Relaxed surfaces of ZrNNb10 (P4/nmm)

Miller indices refer to the conventional cell with roughly a = 3.3 Å, c = 37.8 Å. A slab's termination, or an adsorbate's site, needn't be the most stable one. Unless it was free, the lattice is the bulk crystal's, which may come from another functional.

A (001) slab (2 N, 20 Nb and 2 Zr atoms), relaxed in r2SCAN with the first 17 atoms held:
24
Lattice="3.3074 0 0 0 3.3074 0 0 0 50.4681" pbc="T T F"
Nb 2.481 2.481 12.347
Nb 0.827 0.827 13.968
Nb 2.481 2.481 15.625
Nb 0.827 0.827 17.285
Nb 2.481 2.481 18.921
Nb 0.827 0.827 20.576
Nb 2.481 2.481 22.236
Nb 0.827 0.827 23.872
Nb 2.481 2.481 25.533
Nb 0.827 0.827 27.188
Nb 2.481 2.481 28.823
Nb 0.827 0.827 30.483
Nb 2.481 2.481 32.141
Nb 0.827 0.827 33.761
Nb 2.481 2.481 35.441
Nb 0.827 0.827 37.09
Nb 2.481 2.481 38.608
Nb 0.827 0.827 7.573
Nb 2.481 2.481 9.004
Nb 0.827 0.827 10.646
Zr 0.827 0.827 40.628
N 2.481 2.481 40.815
Zr 2.481 2.481 42.868
N 0.827 0.827 42.989

A (001) slab (2 N, 20 Nb and 2 Zr atoms), relaxed in r2SCAN:
24
Lattice="3.3074 0 0 0 3.3074 0 0 0 50.3963" pbc="T T F"
N 0.827 0.827 7.45
Zr 2.481 2.481 7.662
Nb 0.827 0.827 9.658
Nb 2.481 2.481 11.154
Nb 0.827 0.827 12.81
Nb 2.481 2.481 14.483
Nb 0.827 0.827 16.107
Nb 2.481 2.481 17.768
Nb 0.827 0.827 19.426
Nb 2.481 2.481 21.067
Nb 0.827 0.827 22.72
Nb 2.481 2.481 24.378
Nb 0.827 0.827 26.019
Nb 2.481 2.481 27.676
Nb 0.827 0.827 29.329
Nb 2.481 2.481 30.97
Nb 0.827 0.827 32.628
Nb 2.481 2.481 34.289
Nb 0.827 0.827 35.913
Nb 2.481 2.481 37.586
Nb 0.827 0.827 39.242
Nb 2.481 2.481 40.739
Zr 0.827 0.827 42.734
N 2.481 2.481 42.946

A (110) slab (10 N, 100 Nb and 10 Zr atoms), relaxed in r2SCAN:
120
Lattice="4.6774 0 0 0 37.5974 0 0 0 24.3549" pbc="T T F"
N 0 1.092 7.512
Nb 2.339 4.779 7.518
Nb 0 32.819 7.518
N 2.339 36.506 7.512
Nb 0 3.198 7.567
Nb 0 6.404 7.605
Nb 2.339 8.115 7.594
Nb 0 9.704 7.595
Nb 2.339 11.382 7.617
Nb 0 13.034 7.604
Nb 2.339 14.662 7.606
Nb 0 16.332 7.62
Nb 2.339 17.976 7.608
Nb 0 19.621 7.608
Nb 2.339 21.266 7.62
Nb 0 22.935 7.606
Nb 2.339 24.564 7.604
Nb 0 26.216 7.617
Nb 2.339 27.893 7.595
Nb 0 29.482 7.594
Nb 2.339 31.193 7.605
Nb 2.339 34.4 7.567
Zr 2.339 1.083 7.683
Zr 0 36.514 7.683
Nb 2.339 3.269 9.794
Nb 0 4.786 9.847
Nb 2.339 6.415 9.831
Nb 0 8.09 9.837
Nb 2.339 9.722 9.838
Nb 0 11.37 9.835
Nb 2.339 13.036 9.838
Nb 0 14.673 9.84
Nb 2.339 16.323 9.838
Nb 0 17.98 9.846
Nb 2.339 19.617 9.846
Nb 0 21.274 9.838
Nb 2.339 22.924 9.84
Nb 0 24.562 9.838
Nb 2.339 26.227 9.835
Nb 0 27.876 9.838
Nb 2.339 29.507 9.837
Nb 0 31.183 9.831
Nb 2.339 32.812 9.847
Nb 0 34.329 9.794
N 2.339 1.05 9.868
Zr 0 1.205 9.9
Zr 2.339 36.393 9.9
N 0 36.548 9.868
N 0 1.072 12.177
Zr 2.339 1.155 12.177
Nb 0 3.275 12.177
Nb 2.339 4.765 12.177
Nb 0 6.426 12.177
Nb 2.339 8.125 12.177
Nb 0 9.72 12.177
Nb 2.339 11.372 12.177
Nb 0 13.03 12.177
Nb 2.339 14.668 12.177
Nb 0 16.326 12.177
Nb 2.339 17.976 12.177
Nb 0 19.622 12.177
Nb 2.339 21.271 12.177
Nb 0 22.929 12.177
Nb 2.339 24.567 12.177
Nb 0 26.225 12.177
Nb 2.339 27.877 12.177
Nb 0 29.473 12.177
Nb 2.339 31.171 12.177
Nb 0 32.833 12.177
Nb 2.339 34.323 12.177
Zr 0 36.442 12.177
N 2.339 36.525 12.177
N 2.339 1.05 14.487
Zr 0 1.205 14.455
Nb 0 4.786 14.508
Nb 2.339 6.415 14.524
Nb 0 8.09 14.517
Nb 2.339 9.722 14.517
Nb 0 11.37 14.52
Nb 2.339 13.036 14.516
Nb 0 14.673 14.514
Nb 2.339 16.323 14.517
Nb 0 17.98 14.509
Nb 2.339 19.617 14.509
Nb 0 21.274 14.517
Nb 2.339 22.924 14.514
Nb 0 24.562 14.516
Nb 2.339 26.227 14.52
Nb 0 27.876 14.517
Nb 2.339 29.507 14.517
Nb 0 31.183 14.524
Nb 2.339 32.812 14.508
Zr 2.339 36.393 14.455
N 0 36.548 14.487
Nb 2.339 3.269 14.561
Nb 0 34.329 14.561
Zr 2.339 1.083 16.672
Nb 2.339 11.382 16.737
Nb 2.339 14.662 16.749
Nb 0 16.332 16.735
Nb 2.339 17.976 16.747
Nb 0 19.621 16.747
Nb 2.339 21.266 16.735
Nb 0 22.935 16.749
Nb 0 26.216 16.737
Zr 0 36.514 16.672
N 0 1.092 16.843
Nb 0 3.198 16.788
Nb 2.339 4.779 16.837
Nb 0 6.404 16.75
Nb 2.339 8.115 16.761
Nb 0 9.704 16.76
Nb 0 13.034 16.751
Nb 2.339 24.564 16.751
Nb 2.339 27.893 16.76
Nb 0 29.482 16.761
Nb 2.339 31.193 16.75
Nb 0 32.819 16.837
Nb 2.339 34.4 16.788
N 2.339 36.506 16.843
